Relaxed structures from a DFT study of these cases:
- acetone adsorbed on methylated amorphous SiO2 (a model of SiOCH), with 2.8 Si-CH3 and 1.4 OH per nm²
- the reaction O-H* + acetone → O-(acetone·H)* on methylated amorphous SiO2 (a model of SiOCH), with 2.8 Si-CH3 and 1.4 OH per nm²
- the reaction acetone → C3H6O(CH3)* (in which the surface's Si-C bond parts, with what it took from the surface in brackets) on methylated amorphous SiO2 (a model of SiOCH), with 2.8 Si-CH3 and 1.4 OH per nm²

They can include metastable forms and reference structures, such as a clean host or a free molecule. Learned potentials proposed many of the starting structures, and made any amorphous part.

A slab (C7H26O57Si29), relaxed in r2SCAN+rVV10 with the first 34 atoms held:
119
Lattice="12.0481 0 0 -0.1842 12.0409 0 0 0 30" pbc="T T F"
H 6.495 8.504 6
H 1.397 2.37 6.221
H 5.891 4.253 6.189
H 11.44 11.547 6.236
O 0.269 11.59 6.618
O 0.771 2.226 6.933
O 8.161 3.645 7.092
H 10.634 4.226 7.212
Si 6.606 3.958 7.436
Si 6.571 8.685 7.449
Si 0.771 0.764 7.654
O 7.192 10.182 7.744
H 2.94 4.14 7.884
Si 9.444 3.98 8.027
O 5.941 2.668 8.148
O 7.549 7.546 8.092
O 5.076 8.57 8.086
O 2.237 0.405 8.21
O 6.488 5.182 8.481
O 9.145 0.083 8.704
O 11.695 0.874 8.784
O 9.067 5.368 8.81
O 3.884 10.753 8.875
O 9.703 2.679 8.951
Si 7.654 6.183 8.968
Si 7.948 10.878 9
Si 3.326 0.06 9.346
Si 10.2 1.178 9.301
Si 4.285 9.267 9.312
O 8.806 9.659 9.647
O 2.968 8.441 9.835
O 6.863 11.426 10.101
O 5.329 9.28 10.562
O 2.308 11.819 10.685
Si 3.008 4.299 9.331
O 3.008 5.893 9.475
O 4.474 1.162 9.663
Si 5.364 2.516 9.671
O 4.375 3.742 9.991
O 1.789 3.605 10.145
O 7.305 6.466 10.516
Si 2.844 7.026 10.583
O 6.525 2.631 10.823
O 10.326 1.088 10.902
Si 9.206 9.482 11.211
O 1.401 6.807 11.292
O 10.685 10.031 11.471
O 11.725 3.259 11.553
O 4.129 7.035 11.59
Si 1.294 3.32 11.666
O 9.02 7.969 11.72
Si 7.098 11.468 11.713
Si 10.462 2.329 11.931
O 9.036 3.159 11.867
Si 4.967 8.403 11.917
Si 7.58 2.41 12.04
Si 7.674 7.095 11.951
Si 2.006 0.304 12.129
O 7.94 0.847 12.05
O 8.177 10.349 12.095
O 1.986 1.937 12.192
O 0.318 11.841 12.337
O 6.406 7.967 12.518
O 1.691 4.587 12.63
Si 1.152 6.13 12.753
Si 11.436 10.609 12.781
O 5.871 11.277 12.75
O 3.976 9.261 12.861
O 7.994 5.964 13.034
O 0.289 9.358 13.266
O 2.745 11.641 13.268
O 10.736 1.809 13.416
O 11.695 6.129 13.361
O 7.08 2.731 13.553
H 9.239 3.892 13.74
O 1.93 7.175 13.745
O 10.402 11.227 13.875
Si 3.352 10.288 13.951
Si 1.132 8.487 14.342
H 4.279 2.347 14.431
H 3.202 3.77 14.416
Si 5.973 11.24 14.413
Si 10.335 0.685 14.514
O 9.167 4.277 14.623
Si 8.501 5.769 14.572
H 7.028 9.095 14.736
H 8.272 10.34 14.696
O 8.769 0.94 14.829
Si 7.407 1.833 14.919
Si 11.296 6.491 14.94
O 2.262 9.511 14.876
O 4.531 10.717 14.947
O 6.22 0.72 14.955
C 3.61 2.972 15.031
O 9.703 6.812 14.95
C 7.271 10.111 15.051
O 1.363 2.246 15.212
H 6.228 5.458 15.425
O 0.052 7.87 15.374
C 2.519 2.11 15.584
H 0.01 1.35 15.722
C 7.101 6.036 15.732
H 6.822 7.091 15.726
O 11.204 0.876 15.848
H 4.219 3.376 15.843
H 11.429 4.185 15.791
H 0.871 5.09 16.088
C 11.828 5.155 16.083
H 7.267 10.143 16.143
H 3.804 0.553 16.291
C 7.321 2.742 16.511
C 2.907 1.088 16.607
H 6.47 3.419 16.562
H 8.23 3.303 16.709
H 2.092 0.393 16.799
H 7.359 5.767 16.756
H 11.506 5.377 17.103
H 7.198 1.99 17.295
H 3.163 1.607 17.537

A slab (C7H26O57Si29), relaxed in r2SCAN+rVV10 with the first 34 atoms held:
119
Lattice="12.0481 0 0 -0.1842 12.0409 0 0 0 30" pbc="T T F"
H 6.495 8.504 6
H 1.397 2.37 6.221
H 5.891 4.253 6.189
H 11.44 11.547 6.236
O 0.269 11.59 6.618
O 0.771 2.226 6.933
O 8.161 3.645 7.092
H 10.634 4.226 7.212
Si 6.606 3.958 7.436
Si 6.571 8.685 7.449
Si 0.771 0.764 7.654
O 7.192 10.182 7.744
H 2.94 4.14 7.884
Si 9.444 3.98 8.027
O 5.941 2.668 8.148
O 7.549 7.546 8.092
O 5.076 8.57 8.086
O 2.237 0.405 8.21
O 6.488 5.182 8.481
O 9.145 0.083 8.704
O 11.695 0.874 8.784
O 9.067 5.368 8.81
O 3.884 10.753 8.875
O 9.703 2.679 8.951
Si 7.654 6.183 8.968
Si 7.948 10.878 9
Si 3.326 0.06 9.346
Si 10.2 1.178 9.301
Si 4.285 9.267 9.312
O 8.806 9.659 9.647
O 2.968 8.441 9.835
O 6.863 11.426 10.101
O 5.329 9.28 10.562
O 2.308 11.819 10.685
Si 3.006 4.29 9.332
O 2.967 5.882 9.498
O 4.472 1.166 9.664
Si 5.367 2.518 9.671
O 4.382 3.75 9.988
O 1.797 3.553 10.13
O 7.3 6.468 10.513
Si 2.832 7.031 10.595
O 6.54 2.634 10.808
O 10.335 1.087 10.903
Si 9.203 9.477 11.211
O 1.395 6.824 11.328
O 10.687 10.013 11.471
O 11.736 3.26 11.567
O 4.128 7.036 11.586
Si 1.309 3.307 11.657
O 9.014 7.965 11.72
Si 7.097 11.469 11.714
Si 10.477 2.323 11.938
O 9.053 3.15 11.877
Si 4.966 8.403 11.918
Si 7.584 2.416 12.036
Si 7.667 7.09 11.952
Si 2.011 0.291 12.134
O 7.938 0.85 12.054
O 8.187 10.358 12.096
O 1.969 1.924 12.223
O 0.325 11.816 12.337
O 6.406 7.97 12.517
O 1.737 4.581 12.596
O 5.872 11.27 12.748
Si 1.188 6.112 12.782
Si 11.448 10.581 12.774
O 3.976 9.255 12.868
O 7.981 5.957 13.029
O 0.293 9.33 13.27
O 2.745 11.626 13.266
O 10.775 1.782 13.418
O 7.076 2.76 13.536
O 11.761 6.053 13.457
H 9.241 3.919 13.722
O 1.968 7.166 13.765
O 10.425 11.207 13.887
Si 3.364 10.288 13.959
Si 1.157 8.475 14.347
Si 5.974 11.254 14.415
Si 10.313 0.665 14.497
O 9.184 4.295 14.61
Si 8.518 5.785 14.563
H 7.053 9.117 14.72
H 8.281 10.371 14.72
O 8.775 1 14.822
O 6.228 0.736 14.934
Si 7.387 1.869 14.906
O 9.71 6.864 14.878
O 2.265 9.517 14.884
Si 11.285 6.512 14.982
O 4.538 10.72 14.953
H 1.765 4.35 15.082
C 7.277 10.13 15.055
H 0.437 3.177 15.227
O 0.084 7.864 15.39
H 6.266 5.475 15.471
C 7.141 6.066 15.745
H 6.857 7.12 15.722
C 1.168 3.766 15.783
O 11.134 0.828 15.883
H 11.932 0.312 16.007
O 11.467 5.398 16.109
H 7.255 10.144 16.147
H 1.845 3.083 16.302
C 7.273 2.778 16.492
H 6.367 3.383 16.543
H 8.137 3.409 16.677
H 1.949 6.238 16.665
C 0.462 4.667 16.786
H 7.424 5.822 16.769
H 7.211 2.025 17.281
H 11.084 3.158 17.359
C 1.436 5.645 17.425
C 11.789 3.838 17.839
H 2.19 5.1 17.995
H 0.912 6.324 18.099
H 0.457 3.248 18.413
H 11.246 4.491 18.524

A slab (C7H26O57Si29), relaxed in r2SCAN+rVV10 with the first 34 atoms held:
119
Lattice="12.0481 0 0 -0.1842 12.0409 0 0 0 30" pbc="T T F"
H 6.495 8.504 6
H 1.397 2.37 6.221
H 5.891 4.253 6.189
H 11.44 11.547 6.236
O 0.269 11.59 6.618
O 0.771 2.226 6.933
O 8.161 3.645 7.092
H 10.634 4.226 7.212
Si 6.606 3.958 7.436
Si 6.571 8.685 7.449
Si 0.771 0.764 7.654
O 7.192 10.182 7.744
H 2.94 4.14 7.884
Si 9.444 3.98 8.027
O 5.941 2.668 8.148
O 7.549 7.546 8.092
O 5.076 8.57 8.086
O 2.237 0.405 8.21
O 6.488 5.182 8.481
O 9.145 0.083 8.704
O 11.695 0.874 8.784
O 9.067 5.368 8.81
O 3.884 10.753 8.875
O 9.703 2.679 8.951
Si 7.654 6.183 8.968
Si 7.948 10.878 9
Si 3.326 0.06 9.346
Si 10.2 1.178 9.301
Si 4.285 9.267 9.312
O 8.806 9.659 9.647
O 2.968 8.441 9.835
O 6.863 11.426 10.101
O 5.329 9.28 10.562
O 2.308 11.819 10.685
Si 3.015 4.299 9.331
O 3.017 5.894 9.469
O 4.473 1.163 9.663
Si 5.367 2.515 9.669
O 4.382 3.744 9.991
O 1.8 3.602 10.15
O 7.305 6.465 10.516
Si 2.849 7.024 10.581
O 6.538 2.632 10.805
O 10.323 1.085 10.903
Si 9.2 9.484 11.215
O 1.407 6.784 11.287
O 11.727 3.253 11.541
O 10.676 10.032 11.491
O 4.132 7.036 11.587
Si 1.296 3.314 11.664
O 9.018 7.969 11.72
Si 7.092 11.471 11.713
Si 10.467 2.325 11.934
O 9.043 3.155 11.875
Si 4.969 8.403 11.92
Si 7.578 2.417 12.034
Si 7.674 7.092 11.951
Si 2.001 0.292 12.13
O 7.932 0.851 12.058
O 8.17 10.352 12.098
O 1.97 1.928 12.212
O 0.311 11.835 12.332
O 6.409 7.965 12.518
O 1.684 4.569 12.648
O 5.859 11.281 12.742
Si 1.153 6.119 12.752
Si 11.43 10.611 12.798
O 3.986 9.257 12.872
O 7.998 5.961 13.033
O 0.276 9.361 13.294
O 2.733 11.621 13.263
O 10.763 1.813 13.421
O 11.692 6.118 13.353
O 7.056 2.764 13.53
H 9.227 3.888 13.744
O 1.924 7.167 13.741
O 10.408 11.249 13.897
Si 3.347 10.279 13.96
Si 1.131 8.476 14.352
Si 5.958 11.26 14.405
Si 10.319 0.707 14.529
O 9.149 4.269 14.629
Si 8.495 5.767 14.573
H 7.041 9.128 14.722
H 8.266 10.39 14.715
O 8.758 1.014 14.817
H 3.355 2.022 14.818
O 6.205 0.746 14.928
Si 7.376 1.875 14.9
Si 11.297 6.473 14.934
O 2.273 9.483 14.881
O 9.707 6.799 14.955
O 4.519 10.739 14.95
H 1.626 2.349 15.089
C 7.263 10.145 15.052
H 6.216 5.486 15.425
O 0.057 7.843 15.382
C 2.581 2.167 15.578
C 7.096 6.056 15.727
H 6.832 7.115 15.711
H 11.423 4.153 15.763
O 11.116 0.91 15.899
H -0.009 0.593 16.003
H 0.88 5.055 16.045
C 11.836 5.118 16.055
H 7.242 10.165 16.144
H 2.88 3.038 16.166
O 1.592 0.159 16.398
C 2.531 0.938 16.436
C 7.225 2.776 16.491
H 6.321 3.384 16.529
H 8.086 3.403 16.702
H 4.632 0.813 16.797
H 7.349 5.794 16.755
H 11.533 5.328 17.083
C 3.696 0.7 17.347
H 7.149 2.018 17.275
H 3.448 11.752 17.794
H 3.687 1.463 18.131

A slab (C7H26O57Si29), relaxed in r2SCAN+rVV10 with the first 34 atoms held:
119
Lattice="12.0481 0 0 -0.1842 12.0409 0 0 0 30" pbc="T T F"
H 6.495 8.504 6
H 1.397 2.37 6.221
H 5.891 4.253 6.189
H 11.44 11.547 6.236
O 0.269 11.59 6.618
O 0.771 2.226 6.933
O 8.161 3.645 7.092
H 10.634 4.226 7.212
Si 6.606 3.958 7.436
Si 6.571 8.685 7.449
Si 0.771 0.764 7.654
O 7.192 10.182 7.744
H 2.94 4.14 7.884
Si 9.444 3.98 8.027
O 5.941 2.668 8.148
O 7.549 7.546 8.092
O 5.076 8.57 8.086
O 2.237 0.405 8.21
O 6.488 5.182 8.481
O 9.145 0.083 8.704
O 11.695 0.874 8.784
O 9.067 5.368 8.81
O 3.884 10.753 8.875
O 9.703 2.679 8.951
Si 7.654 6.183 8.968
Si 7.948 10.878 9
Si 3.326 0.06 9.346
Si 10.2 1.178 9.301
Si 4.285 9.267 9.312
O 8.806 9.659 9.647
O 2.968 8.441 9.835
O 6.863 11.426 10.101
O 5.329 9.28 10.562
O 2.308 11.819 10.685
Si 3.016 4.299 9.331
O 3.017 5.894 9.467
O 4.473 1.163 9.661
Si 5.366 2.514 9.67
O 4.384 3.745 9.99
O 1.802 3.604 10.152
O 7.309 6.461 10.518
Si 2.852 7.023 10.58
O 6.534 2.624 10.81
O 10.321 1.085 10.903
Si 9.202 9.48 11.212
O 1.41 6.794 11.287
O 11.724 3.259 11.533
O 10.681 10.028 11.472
O 4.137 7.033 11.584
Si 1.295 3.318 11.667
O 9.019 7.968 11.723
Si 7.093 11.468 11.714
Si 10.462 2.336 11.921
O 9.037 3.16 11.859
Si 4.969 8.402 11.919
Si 7.579 2.415 12.037
Si 7.676 7.088 11.954
Si 2.003 0.298 12.131
O 7.932 0.848 12.071
O 8.176 10.352 12.095
O 1.968 1.933 12.212
O 0.309 11.845 12.327
O 6.409 7.961 12.519
O 1.671 4.578 12.646
Si 1.15 6.125 12.749
O 5.862 11.263 12.739
Si 11.432 10.615 12.775
O 3.976 9.249 12.869
O 8.005 5.958 13.038
O 11.673 6.159 13.318
O 0.283 9.37 13.274
O 2.732 11.616 13.258
O 10.746 1.827 13.414
O 7.075 2.764 13.539
O 1.915 7.173 13.745
H 9.271 3.877 13.805
O 10.385 11.239 13.864
Si 3.353 10.283 13.957
Si 1.132 8.493 14.338
Si 5.965 11.244 14.404
Si 10.322 0.692 14.489
Si 8.494 5.768 14.582
O 9.147 4.273 14.676
H 7.07 9.115 14.69
H 8.279 10.389 14.727
O 6.232 0.725 14.921
O 8.786 1.036 14.861
Si 7.376 1.871 14.908
Si 11.291 6.517 14.884
O 2.266 9.499 14.883
O 4.531 10.716 14.947
O 9.704 6.813 14.951
C 7.273 10.127 15.043
H 6.225 5.476 15.445
O 0.035 7.879 15.363
C 7.095 6.068 15.732
H 6.813 7.122 15.688
O 11.275 0.748 15.793
O 11.802 5.266 15.761
H 7.234 10.124 16.135
H 11.34 1.586 16.258
C 7.187 2.774 16.495
H 6.25 3.331 16.521
H 8.009 3.45 16.707
H 2.119 5.084 16.834
H 7.349 5.837 16.767
H 0.581 3.096 16.886
H 10.886 3.337 17.218
C -0.006 5.143 17.178
H 7.138 2.017 17.281
H 1.502 6.69 17.258
C 11.9 3.656 17.476
C 1.411 5.623 17.465
H 10 5.607 17.724
H 11.085 7.012 17.728
C 11.011 5.947 17.96
H 0.026 3.448 18.533
H 1.672 5.449 18.51
H 11.171 5.824 19.032

A slab (C7H26O57Si29), relaxed in r2SCAN+rVV10 with the first 34 atoms held:
119
Lattice="12.0481 0 0 -0.1842 12.0409 0 0 0 30" pbc="T T F"
H 6.495 8.504 6
H 1.397 2.37 6.221
H 5.891 4.253 6.189
H 11.44 11.547 6.236
O 0.269 11.59 6.618
O 0.771 2.226 6.933
O 8.161 3.645 7.092
H 10.634 4.226 7.212
Si 6.606 3.958 7.436
Si 6.571 8.685 7.449
Si 0.771 0.764 7.654
O 7.192 10.182 7.744
H 2.94 4.14 7.884
Si 9.444 3.98 8.027
O 5.941 2.668 8.148
O 7.549 7.546 8.092
O 5.076 8.57 8.086
O 2.237 0.405 8.21
O 6.488 5.182 8.481
O 9.145 0.083 8.704
O 11.695 0.874 8.784
O 9.067 5.368 8.81
O 3.884 10.753 8.875
O 9.703 2.679 8.951
Si 7.654 6.183 8.968
Si 7.948 10.878 9
Si 3.326 0.06 9.346
Si 10.2 1.178 9.301
Si 4.285 9.267 9.312
O 8.806 9.659 9.647
O 2.968 8.441 9.835
O 6.863 11.426 10.101
O 5.329 9.28 10.562
O 2.308 11.819 10.685
Si 3.009 4.296 9.331
O 3.002 5.891 9.467
O 4.472 1.164 9.662
Si 5.364 2.517 9.668
O 4.379 3.746 9.989
O 1.798 3.593 10.153
O 7.308 6.464 10.517
Si 2.847 7.022 10.578
O 6.535 2.634 10.804
O 10.322 1.087 10.904
Si 9.202 9.485 11.215
O 1.407 6.794 11.292
O 11.725 3.253 11.55
O 10.677 10.032 11.496
O 4.138 7.026 11.576
Si 1.296 3.313 11.67
O 9.02 7.971 11.719
Si 7.092 11.472 11.713
Si 10.462 2.327 11.936
O 9.037 3.157 11.872
Si 4.974 8.392 11.911
Si 7.573 2.419 12.033
Si 7.68 7.09 11.952
Si 2.001 0.293 12.131
O 7.927 0.853 12.055
O 8.171 10.353 12.098
O 1.969 1.928 12.22
O 0.312 11.834 12.339
O 6.411 7.96 12.517
O 1.686 4.575 12.643
O 5.86 11.275 12.742
Si 1.156 6.122 12.755
Si 11.428 10.612 12.804
O 3.983 9.242 12.86
O 8.007 5.963 13.035
O 0.275 9.364 13.307
O 2.734 11.611 13.26
O 10.746 1.815 13.425
O 11.697 6.123 13.359
O 7.048 2.763 13.529
O 1.928 7.173 13.744
H 9.222 3.882 13.75
Si 3.355 10.268 13.941
O 10.404 11.245 13.905
Si 1.131 8.477 14.359
Si 5.962 11.259 14.405
Si 10.308 0.706 14.529
O 9.152 4.268 14.633
Si 8.501 5.767 14.577
H 7.044 9.127 14.726
H 8.27 10.387 14.712
O 8.741 1.006 14.803
O 6.191 0.741 14.933
Si 7.361 1.871 14.899
Si 11.304 6.469 14.943
O 2.28 9.488 14.882
O 4.525 10.715 14.942
O 9.714 6.796 14.965
C 7.267 10.144 15.053
H 6.218 5.495 15.421
O 0.066 7.839 15.394
C 7.1 6.059 15.727
H 6.843 7.12 15.714
H 11.425 4.148 15.765
H 3.416 0.765 15.947
O 11.133 0.93 15.877
H 1.745 1.415 15.887
H 0.886 5.041 16.046
C 11.843 5.111 16.059
H 7.252 10.167 16.145
H 11.776 0.264 16.22
C 2.497 0.939 16.513
C 7.223 2.775 16.488
H 6.328 3.395 16.523
H 8.095 3.388 16.699
H 7.349 5.791 16.754
O 0.662 11.305 16.916
H 11.542 5.32 17.088
C 1.81 11.688 17.085
H 3.574 10.528 17.208
H 2.764 1.61 17.335
H 7.133 2.017 17.271
C 2.781 10.869 17.878
H 2.281 10.014 18.326
H 3.257 11.483 18.646

A slab (C7H26O57Si29), relaxed in r2SCAN+rVV10 with the first 34 atoms held:
119
Lattice="12.0481 0 0 -0.1842 12.0409 0 0 0 30" pbc="T T F"
H 6.495 8.504 6
H 1.397 2.37 6.221
H 5.891 4.253 6.189
H 11.44 11.547 6.236
O 0.269 11.59 6.618
O 0.771 2.226 6.933
O 8.161 3.645 7.092
H 10.634 4.226 7.212
Si 6.606 3.958 7.436
Si 6.571 8.685 7.449
Si 0.771 0.764 7.654
O 7.192 10.182 7.744
H 2.94 4.14 7.884
Si 9.444 3.98 8.027
O 5.941 2.668 8.148
O 7.549 7.546 8.092
O 5.076 8.57 8.086
O 2.237 0.405 8.21
O 6.488 5.182 8.481
O 9.145 0.083 8.704
O 11.695 0.874 8.784
O 9.067 5.368 8.81
O 3.884 10.753 8.875
O 9.703 2.679 8.951
Si 7.654 6.183 8.968
Si 7.948 10.878 9
Si 3.326 0.06 9.346
Si 10.2 1.178 9.301
Si 4.285 9.267 9.312
O 8.806 9.659 9.647
O 2.968 8.441 9.835
O 6.863 11.426 10.101
O 5.329 9.28 10.562
O 2.308 11.819 10.685
Si 3.015 4.301 9.33
O 3.019 5.895 9.471
O 4.474 1.163 9.664
Si 5.368 2.515 9.672
O 4.38 3.742 9.991
O 1.795 3.606 10.146
O 7.307 6.465 10.516
Si 2.852 7.025 10.584
O 6.536 2.632 10.813
O 10.327 1.085 10.903
Si 9.199 9.479 11.212
O 1.411 6.79 11.294
O 11.724 3.259 11.546
O 10.682 10.021 11.467
O 4.134 7.039 11.589
Si 1.295 3.32 11.661
O 9.017 7.968 11.722
Si 7.095 11.473 11.715
Si 10.469 2.326 11.932
O 9.046 3.154 11.875
Si 4.972 8.405 11.922
Si 7.579 2.417 12.041
Si 7.674 7.089 11.955
Si 2 0.298 12.125
O 7.938 0.852 12.052
O 8.18 10.357 12.097
O 1.964 1.931 12.203
O 0.31 11.835 12.323
O 6.412 7.97 12.518
O 1.686 4.572 12.644
Si 1.162 6.122 12.758
Si 11.446 10.591 12.766
O 5.867 11.285 12.75
O 3.988 9.26 12.876
O 7.998 5.96 13.036
O 0.304 9.351 13.257
O 2.725 11.624 13.261
O 10.771 1.796 13.417
O 11.702 6.131 13.358
O 7.08 2.759 13.544
H 9.228 3.903 13.711
O 1.939 7.17 13.745
O 10.426 11.209 13.887
Si 3.353 10.289 13.957
Si 1.142 8.478 14.34
Si 5.96 11.27 14.416
Si 10.318 0.67 14.487
O 9.201 4.281 14.6
Si 8.501 5.761 14.578
H 2.282 3.119 14.745
H 8.251 10.351 14.698
O 8.773 0.984 14.802
H 6.999 9.117 14.755
O 6.223 0.75 14.948
Si 7.396 1.873 14.917
Si 11.297 6.49 14.936
O 2.26 9.511 14.882
O 9.705 6.809 14.954
O 4.514 10.756 14.953
H 2.549 1.39 15.11
C 7.25 10.135 15.06
O 0.05 7.875 15.368
C 2.397 2.384 15.538
H 6.242 5.391 15.476
C 7.103 6.008 15.738
H 6.789 7.054 15.702
H 11.48 4.18 15.762
O 11.178 0.846 15.852
H 11.767 0.13 16.094
H 1.476 2.338 16.127
H 0.898 5.128 16.096
C 11.853 5.155 16.072
H 7.25 10.175 16.152
O 4.13 3.809 16.331
C 3.552 2.745 16.429
C 7.34 2.758 16.517
H 6.439 3.364 16.617
H 8.22 3.372 16.682
H 7.381 5.785 16.769
H 4.392 0.857 16.918
H 11.509 5.35 17.09
H 7.309 1.984 17.289
C 3.951 1.709 17.446
H 3.075 1.333 17.978
H 4.674 2.117 18.148

A slab (C4H20O56Si29), relaxed in r2SCAN+rVV10 with the first 34 atoms held:
109
Lattice="12.0481 0 0 -0.1842 12.0409 0 0 0 30" pbc="T T F"
H 6.495 8.504 6
H 1.397 2.37 6.221
H 5.891 4.253 6.189
H 11.44 11.547 6.236
O 0.269 11.59 6.618
O 0.771 2.226 6.933
O 8.161 3.645 7.092
H 10.634 4.226 7.212
Si 6.606 3.958 7.436
Si 6.571 8.685 7.449
Si 0.771 0.764 7.654
O 7.192 10.182 7.744
H 2.94 4.14 7.884
Si 9.444 3.98 8.027
O 5.941 2.668 8.148
O 7.549 7.546 8.092
O 5.076 8.57 8.086
O 2.237 0.405 8.21
O 6.488 5.182 8.481
O 9.145 0.083 8.704
O 11.695 0.874 8.784
O 9.067 5.368 8.81
O 3.884 10.753 8.875
O 9.703 2.679 8.951
Si 7.654 6.183 8.968
Si 7.948 10.878 9
Si 3.326 0.06 9.346
Si 10.2 1.178 9.301
Si 4.285 9.267 9.312
O 8.806 9.659 9.647
O 2.968 8.441 9.835
O 6.863 11.426 10.101
O 5.329 9.28 10.562
O 2.308 11.819 10.685
Si 3.014 4.298 9.331
O 3.012 5.892 9.469
O 4.473 1.163 9.663
Si 5.367 2.514 9.67
O 4.382 3.744 9.99
O 1.8 3.598 10.151
O 7.307 6.465 10.516
Si 2.85 7.023 10.581
O 6.538 2.628 10.808
O 10.326 1.085 10.903
Si 9.201 9.483 11.212
O 1.408 6.79 11.291
O 10.679 10.033 11.476
O 11.729 3.255 11.55
O 4.137 7.032 11.582
Si 1.301 3.316 11.668
O 9.019 7.97 11.72
Si 7.091 11.468 11.715
Si 10.469 2.327 11.933
O 9.043 3.152 11.874
Si 4.968 8.402 11.918
Si 7.578 2.413 12.037
Si 7.674 7.093 11.953
Si 2.009 0.296 12.131
O 7.932 0.848 12.062
O 8.177 10.354 12.097
O 1.971 1.929 12.215
O 0.318 11.834 12.337
O 6.409 7.968 12.517
O 1.691 4.574 12.644
O 5.862 11.266 12.743
Si 1.161 6.121 12.755
Si 11.437 10.603 12.78
O 3.973 9.249 12.866
O 7.999 5.965 13.036
O 0.277 9.351 13.278
O 2.737 11.621 13.264
O 10.761 1.803 13.42
O 11.702 6.125 13.36
O 7.068 2.763 13.536
H 9.209 3.892 13.742
O 1.935 7.171 13.742
O 10.417 11.235 13.892
Si 3.354 10.281 13.956
Si 1.135 8.477 14.344
Si 5.962 11.252 14.41
Si 10.303 0.691 14.506
O 9.164 4.28 14.626
Si 8.501 5.774 14.577
H 7.051 9.122 14.718
H 8.274 10.385 14.721
O 8.761 1.01 14.83
O 6.211 0.736 14.924
Si 7.368 1.87 14.908
Si 11.302 6.481 14.939
O 2.256 9.509 14.879
O 4.529 10.713 14.949
O 9.711 6.81 14.954
C 7.269 10.137 15.052
H 6.227 5.481 15.439
O 0.06 7.858 15.38
C 7.103 6.06 15.733
H 6.829 7.117 15.708
H 11.415 4.172 15.783
O 11.107 0.872 15.898
H 11.983 0.494 15.982
H 0.876 5.059 16.065
C 11.835 5.134 16.071
H 7.243 10.152 16.145
C 7.231 2.775 16.495
H 6.323 3.375 16.54
H 8.091 3.407 16.696
H 7.36 5.81 16.762
H 11.529 5.353 17.096
H 7.164 2.018 17.281

A slab (C7H26O57Si29), relaxed in r2SCAN+rVV10 with the first 34 atoms held:
119
Lattice="12.0481 0 0 -0.1842 12.0409 0 0 0 30" pbc="T T F"
H 6.495 8.504 6
H 1.397 2.37 6.221
H 5.891 4.253 6.189
H 11.44 11.547 6.236
O 0.269 11.59 6.618
O 0.771 2.226 6.933
O 8.161 3.645 7.092
H 10.634 4.226 7.212
Si 6.606 3.958 7.436
Si 6.571 8.685 7.449
Si 0.771 0.764 7.654
O 7.192 10.182 7.744
H 2.94 4.14 7.884
Si 9.444 3.98 8.027
O 5.941 2.668 8.148
O 7.549 7.546 8.092
O 5.076 8.57 8.086
O 2.237 0.405 8.21
O 6.488 5.182 8.481
O 9.145 0.083 8.704
O 11.695 0.874 8.784
O 9.067 5.368 8.81
O 3.884 10.753 8.875
O 9.703 2.679 8.951
Si 7.654 6.183 8.968
Si 7.948 10.878 9
Si 3.326 0.06 9.346
Si 10.2 1.178 9.301
Si 4.285 9.267 9.312
O 8.806 9.659 9.647
O 2.968 8.441 9.835
O 6.863 11.426 10.101
O 5.329 9.28 10.562
O 2.308 11.819 10.685
Si 3.008 4.296 9.331
O 3.004 5.892 9.464
O 4.473 1.165 9.664
Si 5.364 2.518 9.668
O 4.376 3.745 9.989
O 1.796 3.597 10.154
O 7.312 6.466 10.517
Si 2.851 7.022 10.577
O 6.542 2.65 10.793
O 10.327 1.087 10.906
Si 9.198 9.493 11.218
O 1.412 6.788 11.293
O 10.667 10.053 11.509
O 11.732 3.248 11.564
O 4.141 7.026 11.574
Si 1.303 3.309 11.672
O 9.022 7.977 11.721
Si 7.083 11.473 11.715
Si 10.471 2.318 11.948
O 9.047 3.149 11.892
Si 4.973 8.395 11.916
O 7.916 0.859 12.038
Si 7.571 2.424 12.029
Si 7.68 7.095 11.952
Si 2.014 0.289 12.133
O 8.17 10.361 12.102
O 1.977 1.924 12.219
O 0.326 11.825 12.347
O 6.413 7.965 12.517
O 1.695 4.568 12.649
O 5.856 11.271 12.747
Si 1.165 6.116 12.755
Si 11.433 10.612 12.815
O 3.979 9.23 12.873
O 8.011 5.968 13.034
O 2.758 11.602 13.243
O 0.256 9.345 13.309
O 10.772 1.798 13.437
O 11.706 6.116 13.362
O 7.033 2.778 13.517
H 9.199 3.887 13.72
O 1.936 7.168 13.742
Si 3.359 10.267 13.956
O 10.448 11.253 13.953
Si 1.134 8.468 14.355
Si 5.948 11.267 14.415
Si 10.27 0.711 14.535
O 9.168 4.269 14.608
Si 8.504 5.764 14.574
O 8.695 0.98 14.727
H 8.262 10.387 14.707
H 7.023 9.141 14.774
H 1.224 0.323 14.855
O 6.156 0.758 14.917
Si 7.333 1.872 14.881
Si 11.307 6.463 14.941
O 2.258 9.499 14.88
O 9.719 6.792 14.967
O 4.525 10.704 14.955
C 7.263 10.164 15.069
H 1.156 2.053 15.23
H 6.227 5.479 15.426
O 0.074 7.827 15.398
C 1.25 1.053 15.662
H 11.38 4.148 15.724
C 7.107 6.045 15.73
H 6.845 7.105 15.723
O 10.907 0.979 15.981
H 0.87 4.997 16.041
C 11.829 5.087 16.052
H 2.214 0.968 16.164
H 7.262 10.214 16.161
H -0.134 10.689 16.446
C 7.258 2.761 16.481
C 0.122 0.788 16.64
H 6.372 3.39 16.553
H 8.144 3.36 16.673
H 7.361 5.775 16.755
H 11.52 5.286 17.08
C -0.026 11.437 17.232
H 7.181 1.995 17.257
H 0.153 2.581 17.346
O 0.158 1.689 17.712
H 0.919 11.273 17.749
H 11.202 11.329 17.94
